Relaxed surfaces of TcLi3O5 (C2/m)

Miller indices refer to the conventional cell with roughly a = 8.0 Å, b = 8.0 Å, c = 6.4 Å, beta = 108.5°. A slab's termination, or an adsorbate's site, needn't be the most stable one. Unless it was free, the lattice is the bulk crystal's, which may come from another functional.

A (001) slab (12 Li, 20 O and 4 Tc atoms), relaxed in r2SCAN+rVV10:
36
Lattice="5.4974 0 0 -0.0258 5.4974 0 0 0 27.368" pbc="T T F"
O 4.745 4.767 7.206
Tc 4.779 4.802 8.875
O 0.577 0.58 9.301
O 3.542 0.585 9.324
O 0.568 3.544 9.324
Li 2.055 2.065 9.375
O 3.533 3.55 9.405
Li 4.805 2.063 9.511
Li 2.041 4.814 9.511
Li 3.446 0.69 11.344
Li 0.674 3.449 11.344
O 1.942 1.951 11.417
O 4.922 1.956 11.535
O 1.933 4.931 11.535
O 4.905 4.928 11.619
Li 3.426 3.442 11.697
Tc 0.701 0.704 11.976
O 0.777 0.78 13.665
O 3.305 3.32 13.703
Tc 3.38 3.396 15.392
Li 0.655 0.658 15.671
O 4.648 4.67 15.749
O 4.657 2.145 15.833
O 2.123 4.667 15.833
Li 3.408 0.651 16.024
O 2.14 2.15 15.951
Li 0.635 3.411 16.024
Li 4.774 2.037 17.857
Li 2.015 4.784 17.857
O 0.548 0.551 17.963
O 3.513 0.556 18.044
Li 2.026 2.035 17.993
O 0.539 3.516 18.044
O 3.504 3.521 18.067
Tc 4.774 4.796 18.493
O 4.808 4.831 20.162

A (001) slab (12 Li, 20 O and 4 Tc atoms), relaxed in r2SCAN+rVV10:
36
Lattice="5.4974 0 0 -0.0258 5.4974 0 0 0 25.5622" pbc="T T F"
Li 4.836 2.094 7.07
Li 2.071 4.845 7.07
O 3.329 3.345 7.239
O 0.837 0.841 7.292
O 3.341 0.843 7.285
O 0.828 3.345 7.285
Li 4.821 4.844 7.617
Tc 2.09 2.099 7.769
O 2.112 2.122 9.469
O 4.737 4.759 9.56
Tc 4.776 4.798 11.253
Li 2.051 2.061 11.479
O 0.571 0.574 11.659
O 3.545 0.577 11.684
O 0.56 3.548 11.684
O 3.538 3.555 11.773
Li 4.798 2.062 11.871
Li 2.039 4.807 11.871
Li 3.432 0.69 13.691
Li 0.674 3.436 13.691
O 1.933 1.942 13.789
O 4.912 1.95 13.878
O 1.927 4.921 13.878
O 4.9 4.924 13.903
Li 3.42 3.437 14.083
Tc 0.696 0.699 14.309
O 0.735 0.738 16.002
O 3.36 3.376 16.093
Tc 3.382 3.398 17.793
Li 0.651 0.654 17.946
O 2.142 2.152 18.323
O 4.644 2.152 18.277
O 2.131 4.654 18.277
O 4.635 4.657 18.27
Li 3.401 0.652 18.492
Li 0.636 3.404 18.492

A (001) slab (18 Li, 30 O and 6 Tc atoms), relaxed in r2SCAN+rVV10 with the first 20 atoms held:
54
Lattice="5.4974 0 0 -0.0258 5.4974 0 0 0 33.8418" pbc="T T F"
O 0.764 0.768 13.674
O 3.317 3.333 13.694
Tc 3.379 3.395 15.384
Li 0.66 0.663 15.686
O 4.662 2.149 15.823
O 2.127 4.672 15.823
O 4.647 4.669 15.77
O 2.146 2.157 15.94
Li 3.408 0.658 16.008
Li 0.642 3.411 16.008
Li 4.78 2.045 17.834
Li 2.023 4.79 17.834
O 0.544 0.547 17.902
O 3.526 0.555 18.018
O 0.538 3.529 18.018
O 3.516 3.532 18.072
Li 2.031 2.041 18.156
Tc 4.784 4.806 18.458
O 4.846 4.868 20.148
O 1.927 1.936 20.168
O 4.741 4.764 7.213
Tc 4.776 4.798 8.882
O 0.574 0.577 9.307
O 3.538 0.581 9.331
O 0.565 3.541 9.331
Li 2.052 2.061 9.384
O 3.529 3.546 9.411
Li 4.801 2.059 9.517
Li 2.037 4.811 9.517
Li 3.441 0.686 11.351
O 1.937 1.946 11.428
Li 0.669 3.445 11.351
O 4.918 1.951 11.542
O 1.928 4.927 11.542
O 4.901 4.924 11.619
Li 3.422 3.438 11.697
Tc 0.696 0.699 11.984
Tc 1.995 2.005 21.858
Li 4.74 4.762 22.145
O 3.261 3.277 22.223
O 3.27 0.753 22.3
O 0.737 3.274 22.3
O 0.754 0.757 22.414
Li 4.747 2.018 22.491
Li 1.996 4.756 22.491
Li 3.387 0.644 24.325
Li 0.628 3.39 24.325
O 4.633 4.655 24.431
Li 0.639 0.642 24.457
O 2.117 2.127 24.535
O 4.65 2.122 24.511
O 2.1 4.66 24.511
Tc 3.387 3.403 24.959
O 3.421 3.437 26.628
